Relaxed structures: P-421c Pd4Se(001) on P42/mnm MgSb2O6(001)

4 cells of Pd4Se(001) on 5 of MgSb2O6(001), with [010] along [120]; the film is strained by −1.1% and −1.1% in the plane and +1.7% along its normal. The learned potential PET-MAD placed the film on the substrate, for up to three pairs of terminations. DFT then relaxed up to 6 Å on each side of the interface, with the rest of the substrate held and the rest of the film rigid, and the same atoms of each slab alone.

The interface (20 Mg, 120 O, 80 Pd, 40 Sb and 20 Se atoms), relaxed in r2SCAN+rVV10:
280
Lattice="4.6503 9.3006 0 -9.3006 4.6503 0 0 0 46.08" pbc="T T F"
O -5.927 3.37 6.851
O -1.277 3.37 6.851
O -8.02 5.928 6.855
O -3.37 5.928 6.855
O 1.28 5.928 6.855
O -5.927 8.02 6.851
O -1.277 8.02 6.851
O 3.373 8.02 6.851
O -3.37 10.578 6.855
O 1.28 10.578 6.855
Sb 0 0 7.291
Sb -4.65 4.65 7.291
Sb 0 4.65 7.291
Sb -4.65 9.3 7.291
Sb 0 9.3 7.291
Mg -2.326 2.324 8.465
Mg -6.976 6.974 8.465
Mg -2.326 6.974 8.465
Mg 2.325 6.974 8.465
Mg -2.326 11.624 8.465
O -0.915 0.913 8.767
O -3.736 3.735 8.766
O 0.914 3.735 8.766
O -5.565 5.564 8.767
O -0.915 5.564 8.767
O -3.736 8.385 8.766
O 0.914 8.385 8.766
O -5.565 10.214 8.767
O -0.915 10.214 8.767
O -3.736 13.035 8.766
O -6.056 3.246 10.262
O -1.405 3.246 10.262
Sb -9.299 4.649 10.302
Sb -4.649 4.649 10.302
Sb 0.001 4.649 10.302
O -7.896 6.054 10.263
O -3.246 6.054 10.263
O 1.405 6.054 10.263
O -6.056 7.896 10.262
O -1.405 7.896 10.262
O 3.245 7.897 10.262
Sb -4.649 9.299 10.302
Sb 0.001 9.299 10.302
O -3.246 10.704 10.263
O 1.405 10.704 10.263
O -0.921 0.924 11.767
Sb -2.325 2.325 11.761
O -3.727 3.727 11.768
O 0.923 3.727 11.768
O -5.572 5.574 11.767
O -0.921 5.574 11.767
Sb -6.975 6.975 11.761
Sb -2.325 6.975 11.761
Sb 2.326 6.975 11.761
O -3.727 8.378 11.768
O 0.923 8.378 11.768
O -5.572 10.225 11.767
O -0.921 10.225 11.767
Sb -2.325 11.625 11.761
O -3.727 13.028 11.768
Mg 0 0 13.331
O -6.087 3.213 13.331
O -1.437 3.213 13.331
Mg -4.65 4.65 13.331
Mg 0 4.65 13.331
O -7.864 6.087 13.331
O -3.213 6.087 13.331
O 1.437 6.087 13.331
O -6.087 7.864 13.331
O -1.437 7.864 13.331
O 3.213 7.864 13.331
Mg -4.65 9.301 13.331
Mg 0 9.301 13.331
O -3.213 10.737 13.331
O 1.437 10.737 13.331
O -0.921 0.921 14.916
Sb -2.325 2.325 14.881
O -3.729 3.729 14.916
O 0.921 3.729 14.916
O -5.571 5.571 14.916
O -0.921 5.571 14.916
Sb -6.975 6.975 14.881
Sb -2.325 6.975 14.881
Sb 2.325 6.975 14.881
O -3.729 8.38 14.916
O 0.921 8.38 14.916
O -5.571 10.221 14.916
O -0.921 10.221 14.916
Sb -2.325 11.626 14.881
O -3.729 13.03 14.916
Sb 0 0 16.407
O -6.055 3.246 16.372
O -1.404 3.246 16.372
Sb -4.65 4.65 16.407
Sb 0 4.65 16.407
O -7.896 6.055 16.372
O -3.246 6.055 16.372
O 1.404 6.055 16.372
O -6.055 7.896 16.372
O -1.404 7.896 16.372
O 3.246 7.896 16.372
Sb -4.65 9.301 16.407
Sb 0 9.301 16.407
O -3.246 10.705 16.372
O 1.404 10.705 16.372
O -0.888 0.888 17.957
Mg -2.325 2.325 17.957
O -3.762 3.762 17.957
O 0.888 3.762 17.957
O -5.539 5.539 17.957
O -0.888 5.539 17.957
Mg -6.975 6.975 17.957
Mg -2.325 6.975 17.957
Mg 2.325 6.975 17.957
O -3.762 8.412 17.957
O 0.888 8.412 17.957
O -5.539 10.189 17.957
O -0.888 10.189 17.957
Mg -2.325 11.626 17.957
O -3.762 13.063 17.957
Sb -0.001 0.009 19.509
O -6.044 3.262 19.518
O -1.418 3.255 19.546
Sb -0.003 4.635 19.518
Sb -4.646 4.665 19.516
O -3.228 6.045 19.545
O 1.397 6.036 19.519
O -1.401 7.897 19.545
O 3.247 7.903 19.522
Sb -4.647 9.292 19.51
Sb 0.001 9.301 19.514
O -3.245 10.698 19.522
O 1.406 10.703 19.547
O -7.891 6.057 19.554
O -6.057 7.895 19.553
O -0.913 0.946 21.006
Sb -2.332 2.329 21.031
O -3.736 3.732 21.012
O 0.895 3.707 21.023
O -5.54 5.594 21.021
O -0.908 5.569 21.017
Sb -6.972 6.976 21.047
Sb -2.313 6.972 21.027
Sb 2.321 6.957 20.979
O -3.731 8.358 21.006
O 0.923 8.366 20.996
O -5.578 10.204 20.982
O -0.921 10.232 20.996
Sb -2.319 11.642 20.979
O -3.719 13.048 20.978
O -6.131 3.273 22.546
O 3.271 7.854 22.465
O -3.26 10.751 22.474
Mg 0.011 0.025 22.625
O -1.51 3.23 22.619
O -7.809 6.04 22.615
O 1.493 6.03 22.558
O -3.136 6.072 22.613
O -6.128 7.91 22.613
O -1.376 7.861 22.555
Mg -4.655 9.284 22.634
O 1.382 10.74 22.556
Mg -4.579 4.627 22.682
Mg -0.056 4.667 22.692
Mg 0.006 9.299 22.658
Sb 2.451 6.979 24.018
Sb -2.426 11.636 24.02
Sb -2.389 2.243 24.132
Sb -2.263 7.059 24.124
O 0.994 8.298 24.131
O -0.977 10.305 24.12
O -1.012 0.868 24.177
O 0.789 3.585 24.184
O -5.413 5.704 24.174
Sb -6.959 6.969 24.159
O -3.648 8.421 24.185
O -3.815 13.001 24.246
O -5.481 10.254 24.28
O -3.729 3.625 24.457
O -0.939 5.664 24.454
Pd -5.865 4.289 25.631
Pd 3.841 8.611 25.606
Pd -3.752 9.995 25.61
Pd 1.311 4.942 25.676
Pd -0.604 3.041 25.95
Pd -3.974 6.193 25.967
Pd 1.038 7.811 26.13
Pd -0.983 10.732 26.129
Pd -7.876 5.899 26.496
Pd -5.942 8.029 26.458
Pd -1.556 8.204 26.604
Pd 1.619 10.334 26.631
Pd -1.197 5.577 26.706
Pd -3.356 3.669 26.794
Pd -5.815 10.869 27.019
Pd -3.386 12.381 27.017
Se -0.86 1.22 27.633
Se -3.709 8.052 27.64
Se -5.713 3.332 27.782
Se 1.195 5.939 27.798
Pd 1.493 3.526 28.502
Pd -5.993 5.738 28.511
Pd -1.301 3.459 28.62
Pd -3.198 5.83 28.625
Pd 0.964 8.164 28.724
Pd 3.759 8.285 28.697
Pd -3.631 10.294 28.682
Pd -0.832 10.423 28.724
Pd 0.46 1.178 29.703
Pd -4.177 3.452 29.701
Pd -0.338 5.834 29.693
Pd -4.979 8.099 29.724
Pd -1.94 8.099 29.665
Pd 2.075 10.491 29.671
Pd 2.758 5.766 29.761
Pd -2.619 12.811 29.755
Se -2.255 4.64 30.615
Se -6.913 6.961 30.589
Se -4.579 11.616 30.595
Se 0.068 9.291 30.664
Pd -1.073 2.692 31.5
Pd 1.21 4.263 31.501
Pd -5.723 5.017 31.5
Pd -3.441 6.588 31.501
Pd 1.252 7.342 31.5
Pd 3.535 8.913 31.501
Pd -3.398 9.667 31.5
Pd -1.115 11.238 31.501
Pd -3.476 3.703 32.596
Pd -1.036 5.578 32.596
Pd -8.126 6.028 32.596
Pd -5.686 7.903 32.596
Pd -1.151 8.353 32.596
Pd 1.289 10.228 32.596
Pd -5.801 10.679 32.596
Pd -3.361 12.553 32.596
Se -1.093 1.153 33.493
Se -5.744 3.478 33.493
Se 1.232 5.803 33.493
Se -3.418 8.128 33.493
Pd -1.316 3.42 34.381
Pd 1.456 3.536 34.385
Pd -5.966 5.745 34.381
Pd -3.195 5.861 34.385
Pd 1.009 8.07 34.381
Pd 3.781 8.186 34.385
Pd -3.641 10.395 34.381
Pd -0.87 10.511 34.385
Pd -0.284 5.818 35.449
Pd -4.934 8.143 35.449
Pd 2.042 10.469 35.449
Pd -2.609 12.794 35.449
Pd 0.418 1.141 35.452
Pd -4.232 3.466 35.452
Pd 2.743 5.791 35.452
Pd -1.907 8.116 35.452
Se -2.256 4.639 36.34
Se -6.907 6.964 36.34
Se 0.069 9.289 36.34
Se -4.582 11.614 36.34
Pd -1.111 2.736 37.348
Pd 1.243 4.226 37.341
Pd -5.762 5.061 37.348
Pd -3.407 6.551 37.341
Pd 1.214 7.387 37.348
Pd 3.568 8.876 37.341
Pd -3.436 9.712 37.348
Pd -1.082 11.201 37.341
Pd -3.549 3.674 38.217
Pd -0.971 5.627 38.21
Pd -8.199 5.999 38.217
Pd -5.621 7.952 38.21
Pd -1.223 8.324 38.217
Pd 1.354 10.277 38.21
Pd -5.874 10.649 38.217
Pd -3.296 12.602 38.21
Se -1.096 1.147 39.238
Se -5.746 3.472 39.238
Se 1.229 5.797 39.238
Se -3.421 8.122 39.238

The strained slab of P-421c Pd4Se(001) alone (80 Pd and 20 Se atoms), relaxed in r2SCAN+rVV10:
100
Lattice="4.6503 9.3006 0 -9.3006 4.6503 0 0 0 26.88" pbc="T T F"
Pd -1.068 2.83 6.777
Pd 1.321 4.125 6.774
Pd -5.719 5.151 6.777
Pd -3.33 6.446 6.775
Pd 1.255 7.477 6.777
Pd 3.646 8.768 6.775
Pd -3.393 9.81 6.778
Pd -1.002 11.101 6.774
Pd -3.42 3.753 7.679
Pd -0.981 5.521 7.683
Pd -8.07 6.08 7.676
Pd -5.631 7.844 7.68
Pd -1.097 8.404 7.675
Pd 1.346 10.169 7.679
Pd -5.747 10.726 7.68
Pd -3.304 12.499 7.685
Se -1.037 1.147 8.482
Se -5.686 3.473 8.488
Se 1.286 5.799 8.487
Se -3.364 8.125 8.483
Pd -1.276 3.429 9.489
Pd 1.52 3.517 9.487
Pd -5.928 5.754 9.489
Pd -3.132 5.842 9.488
Pd 1.046 8.08 9.488
Pd 3.843 8.166 9.488
Pd -3.602 10.405 9.489
Pd -0.804 10.491 9.487
Pd 0.473 1.133 10.558
Pd -4.176 3.457 10.56
Pd -0.232 5.814 10.559
Pd 2.799 5.782 10.56
Pd -4.881 8.138 10.557
Pd -1.852 8.108 10.557
Pd 2.095 10.462 10.557
Pd -2.557 12.789 10.559
Se -2.204 4.636 11.453
Se -6.855 6.961 11.453
Se 0.121 9.287 11.453
Se -4.53 11.612 11.453
Pd -1.022 2.687 12.335
Pd 1.261 4.258 12.336
Pd -5.672 5.012 12.335
Pd -3.389 6.583 12.336
Pd 1.303 7.337 12.335
Pd 3.586 8.908 12.336
Pd -3.347 9.662 12.335
Pd -1.064 11.233 12.336
Pd -3.425 3.698 13.431
Pd -0.985 5.573 13.431
Pd -8.075 6.023 13.431
Pd -5.635 7.898 13.431
Pd -1.1 8.348 13.431
Pd 1.34 10.223 13.431
Pd -5.75 10.674 13.431
Pd -3.31 12.548 13.431
Se -1.042 1.148 14.328
Se -5.692 3.473 14.328
Se 1.283 5.798 14.328
Se -3.367 8.123 14.328
Pd -1.265 3.415 15.216
Pd 1.507 3.531 15.22
Pd -5.915 5.74 15.216
Pd -3.144 5.856 15.22
Pd 1.06 8.065 15.216
Pd 3.832 8.181 15.22
Pd -3.59 10.39 15.216
Pd -0.819 10.506 15.22
Pd 0.469 1.136 16.287
Pd -4.181 3.461 16.287
Pd -0.233 5.813 16.284
Pd 2.794 5.786 16.287
Pd -4.883 8.139 16.284
Pd -1.856 8.111 16.287
Pd 2.093 10.464 16.284
Pd -2.558 12.789 16.284
Se -2.205 4.634 17.175
Se -6.856 6.959 17.175
Se 0.12 9.284 17.175
Se -4.531 11.609 17.175
Pd -1.06 2.732 18.183
Pd 1.294 4.221 18.177
Pd -5.71 5.057 18.183
Pd -3.356 6.546 18.177
Pd 1.265 7.382 18.183
Pd 3.619 8.871 18.177
Pd -3.385 9.707 18.183
Pd -1.031 11.197 18.177
Pd -0.92 5.622 19.045
Pd -5.57 7.947 19.045
Pd 1.405 10.273 19.045
Pd -3.245 12.598 19.045
Pd -3.498 3.669 19.052
Pd -8.148 5.994 19.052
Pd -1.172 8.319 19.052
Pd -5.823 10.644 19.052
Se -1.045 1.142 20.073
Se -5.695 3.467 20.073
Se 1.28 5.792 20.073
Se -3.37 8.117 20.073

The interface (20 Mg, 120 O, 80 Pd, 40 Sb and 20 Se atoms), relaxed in r2SCAN+rVV10:
280
Lattice="4.6503 9.3006 0 -9.3006 4.6503 0 0 0 46.08" pbc="T T F"
O -5.927 3.37 6.873
O -1.277 3.37 6.873
O -8.02 5.928 6.876
O -3.37 5.928 6.876
O 1.28 5.928 6.876
O -5.927 8.02 6.873
O -1.277 8.02 6.873
O 3.373 8.02 6.873
O -3.37 10.578 6.876
O 1.28 10.578 6.876
Sb 0 0 7.312
Sb -4.65 4.65 7.312
Sb 0 4.65 7.312
Sb -4.65 9.3 7.312
Sb 0 9.3 7.312
Mg -2.326 2.324 8.487
Mg -6.976 6.974 8.487
Mg -2.326 6.974 8.487
Mg 2.325 6.974 8.487
Mg -2.326 11.624 8.487
O -0.915 0.913 8.788
O -3.736 3.735 8.788
O 0.914 3.735 8.788
O -5.565 5.564 8.788
O -0.915 5.564 8.788
O -3.736 8.385 8.788
O 0.914 8.385 8.788
O -5.565 10.214 8.788
O -0.915 10.214 8.788
O -3.736 13.035 8.788
O -6.056 3.246 10.284
O -1.405 3.246 10.284
Sb -9.299 4.649 10.324
Sb -4.649 4.649 10.324
Sb 0.001 4.649 10.324
O -7.896 6.054 10.285
O -3.246 6.054 10.285
O 1.405 6.054 10.285
O -6.056 7.896 10.284
O -1.405 7.896 10.284
O 3.245 7.897 10.284
Sb -4.649 9.299 10.324
Sb 0.001 9.299 10.324
O -3.246 10.704 10.285
O 1.405 10.704 10.285
O -0.921 0.924 11.789
Sb -2.325 2.325 11.783
O -3.727 3.727 11.79
O 0.923 3.727 11.79
O -5.572 5.574 11.789
O -0.921 5.574 11.789
Sb -6.975 6.975 11.783
Sb -2.325 6.975 11.783
Sb 2.326 6.975 11.783
O -3.727 8.378 11.79
O 0.923 8.378 11.79
O -5.572 10.225 11.789
O -0.921 10.225 11.789
Sb -2.325 11.625 11.783
O -3.727 13.028 11.79
Mg 0 0 13.352
O -6.087 3.213 13.352
O -1.437 3.213 13.352
Mg -4.65 4.65 13.352
Mg 0 4.65 13.352
O -7.864 6.087 13.352
O -3.213 6.087 13.352
O 1.437 6.087 13.352
O -6.087 7.864 13.352
O -1.437 7.864 13.352
O 3.213 7.864 13.352
Mg -4.65 9.301 13.352
Mg 0 9.301 13.352
O -3.213 10.737 13.352
O 1.437 10.737 13.352
O -0.921 0.921 14.938
Sb -2.325 2.325 14.903
O -3.729 3.729 14.938
O 0.921 3.729 14.938
O -5.571 5.571 14.938
O -0.921 5.571 14.938
Sb -6.975 6.975 14.903
Sb -2.325 6.975 14.903
Sb 2.325 6.975 14.903
O -3.729 8.38 14.938
O 0.921 8.38 14.938
O -5.571 10.221 14.938
O -0.921 10.221 14.938
Sb -2.325 11.626 14.903
O -3.729 13.03 14.938
Sb 0 0 16.429
O -6.055 3.246 16.394
O -1.404 3.246 16.394
Sb -4.65 4.65 16.429
Sb 0 4.65 16.429
O -7.896 6.055 16.394
O -3.246 6.055 16.394
O 1.404 6.055 16.394
O -6.055 7.896 16.394
O -1.404 7.896 16.394
O 3.246 7.896 16.394
Sb -4.65 9.301 16.429
Sb 0 9.301 16.429
O -3.246 10.705 16.394
O 1.404 10.705 16.394
O -0.888 0.888 17.979
Mg -2.325 2.325 17.979
O -3.762 3.762 17.979
O 0.888 3.762 17.979
O -5.539 5.539 17.979
O -0.888 5.539 17.979
Mg -6.975 6.975 17.979
Mg -2.325 6.975 17.979
Mg 2.325 6.975 17.979
O -3.762 8.412 17.979
O 0.888 8.412 17.979
O -5.539 10.189 17.979
O -0.888 10.189 17.979
Mg -2.325 11.626 17.979
O -3.762 13.063 17.979
O -1.394 3.243 19.542
Sb 0.002 4.648 19.539
Sb -9.296 4.651 19.53
Sb -4.648 4.658 19.535
Sb -4.65 9.299 19.543
Sb 0 9.299 19.536
O 1.396 10.703 19.541
O -6.046 3.241 19.56
O -7.903 6.061 19.562
O -3.249 6.06 19.559
O 1.4 6.053 19.551
O -6.043 7.892 19.558
O -1.401 7.903 19.556
O 3.258 7.891 19.555
O -3.251 10.704 19.56
O -0.925 0.915 21.01
Sb -2.323 2.324 21.004
O -3.731 3.719 21.012
O 0.94 3.747 21.04
O -5.587 5.553 21.027
O -0.919 5.569 21.018
Sb -6.968 6.981 21.037
Sb -2.316 6.982 21.037
Sb 2.322 6.969 21.021
O -3.724 8.387 21.037
O 0.929 8.389 21.023
O -5.585 10.206 21.039
O -0.931 10.211 21.041
Sb -2.323 11.623 21.029
O -3.719 13.029 21.02
O -1.39 3.22 22.526
O -3.254 6.048 22.526
O 3.246 7.876 22.549
O 1.414 10.768 22.549
O -6.091 3.207 22.609
O -7.869 6.058 22.569
O 1.396 6.145 22.596
O -6.091 7.834 22.613
O -1.413 7.797 22.613
O -3.23 10.736 22.584
Mg -4.637 4.601 22.687
Mg -0.001 4.698 22.731
Mg -4.643 9.261 22.742
Mg -0.031 9.29 22.71
Mg -4.65 13.944 22.65
Sb -2.288 2.355 24.049
Sb -2.356 6.802 24.099
Sb -6.96 6.857 24.126
Sb 2.323 7.071 24.072
Sb -2.378 11.632 24.111
O -0.956 0.9 24.216
O -5.693 10.231 24.242
O -3.647 3.732 24.321
O -0.969 5.512 24.322
O -5.509 5.583 24.276
O -3.533 8.355 24.27
O 0.942 8.43 24.262
O -3.742 12.999 24.315
O 1.001 3.721 24.397
O -0.865 10.348 24.454
Pd -8.675 5.32 25.593
Pd -6.604 8.9 25.718
Pd 1.053 10.057 25.664
Pd -0.476 3.203 25.823
Pd -4.056 5.264 25.756
Pd -2.566 9.675 25.761
Pd 2.607 6.861 26.581
Pd -2.181 7.137 26.671
Se -6.739 4.607 26.903
Se 0.226 6.903 26.926
Se -4.58 9.204 26.943
Se -2.345 2.289 27.053
Pd -7.349 6.991 27.49
Pd -1.767 11.543 27.586
Pd -2.437 4.599 27.794
Pd -4.607 6.953 27.825
Pd 2.68 9.274 27.801
Pd 0.4 4.708 27.932
Pd -0.203 9.104 27.883
Pd -4.437 11.418 27.972
Pd -8.299 4.605 28.784
Pd -0.666 2.243 28.886
Pd -5.309 4.551 28.893
Pd -2.963 9.091 28.883
Pd -6.108 9.276 28.902
Pd -3.773 2.255 29.01
Pd 1.614 6.968 29.104
Pd -1.282 6.831 29.158
Se 1.316 3.358 29.808
Se -3.379 5.76 29.802
Se 3.685 8.106 29.769
Se -1.115 10.394 29.791
Pd -2.187 3.797 30.695
Pd -6.826 6.084 30.676
Pd -4.549 7.683 30.715
Pd 2.482 10.029 30.712
Pd -4.511 10.749 30.734
Pd -2.215 12.351 30.665
Pd 0.137 5.264 30.804
Pd 0.165 8.543 30.799
Pd 0.072 2.467 31.81
Pd -4.578 4.792 31.81
Pd -2.139 6.673 31.809
Pd 2.397 7.118 31.81
Pd -6.789 8.998 31.809
Pd -2.253 9.443 31.81
Pd 0.186 11.323 31.809
Pd -4.464 13.648 31.809
Se -2.197 2.245 32.706
Se -6.848 4.571 32.706
Se 0.128 6.896 32.706
Se -4.522 9.221 32.706
Pd -2.417 4.514 33.602
Pd 0.352 4.627 33.601
Pd -7.067 6.839 33.602
Pd -4.299 6.952 33.601
Pd -0.092 9.164 33.602
Pd 2.677 9.277 33.601
Pd -4.742 11.489 33.602
Pd -1.973 11.602 33.601
Pd -3.883 2.31 34.608
Pd -8.533 4.635 34.608
Pd -1.558 6.96 34.608
Pd -6.208 9.286 34.608
Pd -0.671 2.314 34.709
Pd -5.321 4.639 34.709
Pd 1.654 6.965 34.709
Pd -2.996 9.29 34.709
Se 1.326 3.377 35.769
Se -3.324 5.703 35.769
Se 3.651 8.028 35.769
Se -0.999 10.353 35.769
Pd -0.125 5.233 36.19
Pd -4.776 7.559 36.19
Pd 2.2 9.884 36.19
Pd -2.451 12.209 36.19
Pd -2.4 3.626 36.495
Pd -7.05 5.951 36.495
Pd -0.075 8.276 36.495
Pd -4.725 10.601 36.495
Pd -0.528 1.978 37.524
Pd -5.178 4.304 37.524
Pd 1.797 6.629 37.524
Pd -2.853 8.954 37.524
Pd -1.913 6.449 37.801
Pd -6.563 8.774 37.801
Pd 0.412 11.1 37.801
Pd -4.238 13.425 37.801
Pd -0.096 4.305 38.715
Pd -4.746 6.631 38.715
Pd 2.23 8.956 38.715
Pd -2.421 11.281 38.715
Pd -2.948 4.278 39.031
Pd -7.598 6.603 39.031
Pd -0.623 8.928 39.031
Pd -5.273 11.253 39.031
Se -2.193 1.994 39.266
Se -6.843 4.319 39.266
Se 0.133 6.645 39.266
Se -4.518 8.97 39.266

The strained slab of P-421c Pd4Se(001) alone (80 Pd and 20 Se atoms), relaxed in r2SCAN+rVV10:
100
Lattice="4.6503 9.3006 0 -9.3006 4.6503 0 0 0 26.88" pbc="T T F"
Se -0.097 7.664 6.718
Se -2.228 2.642 7.119
Pd -2.133 6.312 7.163
Pd 0.271 10.773 7.208
Pd -6.851 9.225 7.341
Pd 0.159 3.074 7.439
Pd -8.896 4.96 7.438
Pd 2.297 7.393 7.396
Pd -1.971 9.119 7.422
Pd -4.057 4.31 7.471
Se -6.497 4.581 7.484
Se -4.428 9.284 7.63
Pd 0.28 5.726 8.232
Pd 2.68 9.913 8.489
Pd -4.613 11.548 8.649
Pd -1.882 11.697 8.64
Pd -6.9 6.753 8.672
Pd -4.22 7.031 8.71
Pd 0.303 8.733 8.944
Pd -1.816 4.279 8.996
Pd -3.685 2.388 9.819
Pd -5.33 4.643 9.839
Pd -5.818 9.16 9.828
Pd -8.123 4.508 9.925
Pd -1.517 7.036 9.879
Pd -3.003 9.403 9.891
Pd -0.419 2.137 9.971
Pd 1.936 6.77 10.012
Se 1.468 3.438 10.643
Se 3.77 8.167 10.585
Se -0.875 10.325 10.598
Se -3.292 5.644 10.659
Pd 0.132 5.322 11.432
Pd 2.47 9.979 11.529
Pd -4.413 7.642 11.629
Pd -2.085 12.245 11.641
Pd -2.096 3.736 11.681
Pd -6.73 6.156 11.672
Pd 0.226 8.386 11.661
Pd -4.465 10.835 11.659
Pd 0.145 2.425 12.697
Pd -4.506 4.75 12.697
Pd -2.067 6.631 12.696
Pd 2.47 7.075 12.697
Pd -6.717 8.956 12.696
Pd -2.18 9.4 12.697
Pd 0.258 11.281 12.696
Pd -4.392 13.606 12.696
Se -2.125 2.203 13.593
Se -6.775 4.528 13.593
Se 0.2 6.854 13.593
Se -4.45 9.179 13.593
Pd -2.344 4.472 14.489
Pd 0.424 4.585 14.488
Pd -6.995 6.797 14.489
Pd -4.226 6.91 14.488
Pd -0.019 9.122 14.489
Pd 2.749 9.235 14.488
Pd -4.669 11.447 14.489
Pd -1.901 11.56 14.488
Pd -3.81 2.268 15.495
Pd -8.46 4.593 15.495
Pd -1.485 6.918 15.495
Pd -6.135 9.243 15.495
Pd -0.598 2.272 15.596
Pd -5.249 4.597 15.596
Pd 1.727 6.922 15.596
Pd -2.923 9.248 15.596
Se 1.399 3.335 16.657
Se -3.252 5.66 16.657
Se 3.724 7.986 16.657
Se -0.927 10.311 16.657
Pd -0.053 5.191 17.077
Pd -4.703 7.516 17.077
Pd 2.272 9.841 17.077
Pd -2.378 12.167 17.077
Pd -2.327 3.584 17.382
Pd -6.978 5.909 17.382
Pd -0.002 8.234 17.382
Pd -4.653 10.559 17.382
Pd -0.455 1.936 18.411
Pd -5.105 4.261 18.411
Pd 1.87 6.587 18.411
Pd -2.78 8.912 18.411
Pd -1.84 6.407 18.688
Pd -6.491 8.732 18.688
Pd 0.485 11.057 18.688
Pd -4.166 13.383 18.688
Pd -0.023 4.263 19.602
Pd -4.673 6.588 19.602
Pd 2.302 8.913 19.602
Pd -2.348 11.239 19.602
Pd -2.875 4.236 19.918
Pd -7.526 6.561 19.918
Pd -0.55 8.886 19.918
Pd -5.201 11.211 19.918
Se -2.12 1.952 20.153
Se -6.77 4.277 20.153
Se 0.205 6.602 20.153
Se -4.445 8.928 20.153
